Relaxed structures from a DFT study of the etch step HCl(g) → Cl (on 2 Ni) + H (on 1 Si) (HCl breaking its H-Cl bond) on bare NiSi(010), in the setting Pnma, whose b is the shortest axis

They can include metastable forms and reference structures, such as a clean host or a free molecule. Learned potentials proposed many of the starting structures, and made any amorphous part.

A slab (ClHNi40Si40), relaxed in r2SCAN+rVV10 with the first 32 atoms held:
82
Lattice="10.1792 0 0 0 11.0949 0 0 0 22.5" pbc="T T F"
Si 4.181 0.468 6
Si 9.271 0.468 6
Si 1.636 2.305 6
Si 6.726 2.305 6
Ni 5.048 3.819 6
Ni 10.138 3.819 6
Ni 2.503 4.502 6
Ni 7.593 4.502 6
Si 4.181 6.016 6
Si 9.271 6.016 6
Si 1.636 7.853 6
Si 6.726 7.853 6
Ni 5.048 9.367 6
Ni 10.138 9.367 6
Ni 2.503 10.049 6
Ni 7.593 10.049 6
Ni 2.586 1.045 7.674
Ni 7.676 1.045 7.674
Ni 0.041 1.728 7.674
Ni 5.131 1.728 7.674
Si 3.453 3.242 7.674
Si 8.543 3.242 7.674
Si 0.908 5.079 7.674
Si 5.998 5.079 7.674
Ni 2.586 6.593 7.674
Ni 7.676 6.593 7.674
Ni 0.041 7.276 7.674
Ni 5.131 7.276 7.674
Si 3.453 8.79 7.674
Si 8.543 8.79 7.674
Si 0.908 10.626 7.674
Si 5.998 10.626 7.674
Si 4.183 5.844 9.187
Si 9.269 5.845 9.188
Si 1.635 8.028 9.19
Si 6.715 8.027 9.192
Ni 2.471 4.404 9.344
Si 4.159 0.574 9.418
Si 9.265 0.573 9.427
Si 1.619 2.204 9.419
Si 6.715 2.199 9.425
Ni 5.033 3.719 9.37
Ni 10.117 3.719 9.363
Ni 7.563 4.399 9.362
Ni 5.004 9.478 9.385
Ni 10.112 9.472 9.368
Ni 2.482 10.148 9.367
Ni 7.578 10.151 9.35
Ni 2.579 6.604 10.603
Ni 7.671 6.611 10.615
Ni 0.034 7.257 10.616
Ni 5.106 7.27 10.617
Si 0.881 5.152 10.902
Si 5.964 5.171 10.902
Si 8.506 8.715 10.896
Si 3.371 8.719 10.96
Ni 2.545 1.118 11.241
Ni 5.087 1.674 11.241
Si 3.486 3.33 11.16
Si 8.595 3.313 11.171
Si 1 10.518 11.204
Si 6.086 10.543 11.167
Ni 7.646 1.102 11.253
Ni 0.011 1.657 11.263
Ni 7.554 4.945 12.504
Ni 2.465 4.955 12.519
Ni 5.026 8.928 12.491
Ni 10.088 8.91 12.504
Si 4.122 11.055 12.515
Si 1.59 2.778 12.626
Si 6.677 2.774 12.606
Ni 4.974 4.198 12.598
Ni 10.066 4.204 12.611
Si 4.273 6.423 12.58
Si 9.347 6.423 12.576
Si 1.679 7.372 12.556
Si 6.807 7.432 12.577
Ni 7.532 9.649 12.629
Si 9.225 11.092 12.625
Ni 2.421 9.594 12.777
H 0.52 10.255 14.599
Cl 1.748 10.239 15.082

A slab (ClHNi40Si40), relaxed in r2SCAN+rVV10 with the first 32 atoms held:
82
Lattice="10.1792 0 0 0 11.0949 0 0 0 22.5" pbc="T T F"
Si 4.181 0.468 6
Si 9.271 0.468 6
Si 1.636 2.305 6
Si 6.726 2.305 6
Ni 5.048 3.819 6
Ni 10.138 3.819 6
Ni 2.503 4.502 6
Ni 7.593 4.502 6
Si 4.181 6.016 6
Si 9.271 6.016 6
Si 1.636 7.853 6
Si 6.726 7.853 6
Ni 5.048 9.367 6
Ni 10.138 9.367 6
Ni 2.503 10.049 6
Ni 7.593 10.049 6
Ni 2.586 1.045 7.674
Ni 7.676 1.045 7.674
Ni 0.041 1.728 7.674
Ni 5.131 1.728 7.674
Si 3.453 3.242 7.674
Si 8.543 3.242 7.674
Si 0.908 5.079 7.674
Si 5.998 5.079 7.674
Ni 2.586 6.593 7.674
Ni 7.676 6.593 7.674
Ni 0.041 7.276 7.674
Ni 5.131 7.276 7.674
Si 3.453 8.79 7.674
Si 8.543 8.79 7.674
Si 0.908 10.626 7.674
Si 5.998 10.626 7.674
Si 4.184 5.848 9.189
Si 9.269 5.842 9.187
Si 1.637 8.028 9.191
Si 6.714 8.024 9.192
Ni 2.472 4.406 9.342
Si 4.159 0.574 9.42
Si 9.263 0.573 9.426
Si 1.622 2.205 9.42
Si 6.711 2.202 9.422
Ni 5.03 3.723 9.368
Ni 10.118 3.718 9.365
Ni 7.561 4.399 9.359
Ni 5.004 9.474 9.373
Ni 10.114 9.474 9.376
Ni 2.482 10.148 9.363
Ni 7.578 10.149 9.36
Ni 2.581 6.606 10.607
Ni 7.668 6.606 10.614
Ni 0.036 7.253 10.611
Ni 5.108 7.271 10.626
Si 0.885 5.149 10.903
Si 5.962 5.167 10.904
Si 8.506 8.702 10.896
Si 3.378 8.725 10.957
Ni 2.549 1.121 11.246
Ni 7.638 1.104 11.249
Ni 5.086 1.679 11.24
Si 3.483 3.335 11.161
Si 8.589 3.315 11.169
Si 1.019 10.518 11.207
Si 6.062 10.55 11.157
Ni 0.01 1.664 11.258
Ni 7.552 4.945 12.506
Ni 2.464 4.96 12.526
Ni 5.022 8.933 12.502
Ni 10.095 8.909 12.491
Si 4.132 11.073 12.547
Si 1.591 2.778 12.633
Si 6.674 2.774 12.612
Ni 4.971 4.198 12.602
Ni 10.065 4.201 12.608
Si 4.272 6.424 12.586
Si 9.345 6.42 12.572
Si 1.681 7.379 12.557
Si 6.808 7.438 12.575
Ni 7.522 9.658 12.611
Si 9.226 11.078 12.574
Ni 2.431 9.6 12.773
Cl 1.855 10.14 15.148
H 3.006 10.419 15.655

A slab (ClHNi40Si40), relaxed in r2SCAN+rVV10 with the first 32 atoms held:
82
Lattice="10.1792 0 0 0 11.0949 0 0 0 22.5" pbc="T T F"
Si 4.181 0.468 6
Si 9.271 0.468 6
Si 1.636 2.305 6
Si 6.726 2.305 6
Ni 5.048 3.819 6
Ni 10.138 3.819 6
Ni 2.503 4.502 6
Ni 7.593 4.502 6
Si 4.181 6.016 6
Si 9.271 6.016 6
Si 1.636 7.853 6
Si 6.726 7.853 6
Ni 5.048 9.367 6
Ni 10.138 9.367 6
Ni 2.503 10.049 6
Ni 7.593 10.049 6
Ni 2.586 1.045 7.674
Ni 7.676 1.045 7.674
Ni 0.041 1.728 7.674
Ni 5.131 1.728 7.674
Si 3.453 3.242 7.674
Si 8.543 3.242 7.674
Si 0.908 5.079 7.674
Si 5.998 5.079 7.674
Ni 2.586 6.593 7.674
Ni 7.676 6.593 7.674
Ni 0.041 7.276 7.674
Ni 5.131 7.276 7.674
Si 3.453 8.79 7.674
Si 8.543 8.79 7.674
Si 0.908 10.626 7.674
Si 5.998 10.626 7.674
Si 4.18 5.848 9.194
Si 9.267 5.848 9.192
Si 1.635 8.024 9.192
Si 6.724 8.018 9.193
Ni 5.018 9.465 9.348
Si 4.167 0.572 9.426
Si 9.253 0.571 9.424
Si 1.619 2.202 9.423
Si 6.707 2.2 9.425
Ni 5.028 3.72 9.365
Ni 10.117 3.72 9.374
Ni 2.473 4.399 9.364
Ni 7.559 4.401 9.352
Ni 10.105 9.47 9.36
Ni 2.484 10.15 9.368
Ni 7.572 10.146 9.372
Ni 2.582 6.61 10.622
Ni 7.668 6.603 10.626
Ni 0.035 7.266 10.619
Ni 5.127 7.26 10.627
Si 0.872 5.17 10.904
Si 5.965 5.154 10.91
Si 3.431 8.714 10.905
Si 8.508 8.706 10.907
Ni 10.168 1.673 11.25
Si 3.506 3.318 11.169
Si 8.569 3.319 11.163
Si 0.949 10.549 11.169
Si 6.022 10.545 11.164
Ni 2.54 1.101 11.251
Ni 7.62 1.104 11.258
Ni 5.084 1.664 11.263
Ni 2.464 4.944 12.5
Ni 7.55 4.944 12.517
Ni 5.008 8.917 12.523
Ni 10.095 8.924 12.511
Si 1.568 2.79 12.575
Si 6.668 2.775 12.625
Ni 4.97 4.206 12.62
Ni 10.047 4.21 12.601
Si 4.259 6.428 12.584
Si 9.345 6.435 12.579
Si 6.807 7.443 12.585
Si 1.721 7.455 12.576
Ni 2.431 9.674 12.608
Ni 7.508 9.67 12.604
Si 4.131 11.093 12.636
Si 9.207 11.092 12.594
H 2.084 0.212 14.425
Cl 1.35 0.674 15.4
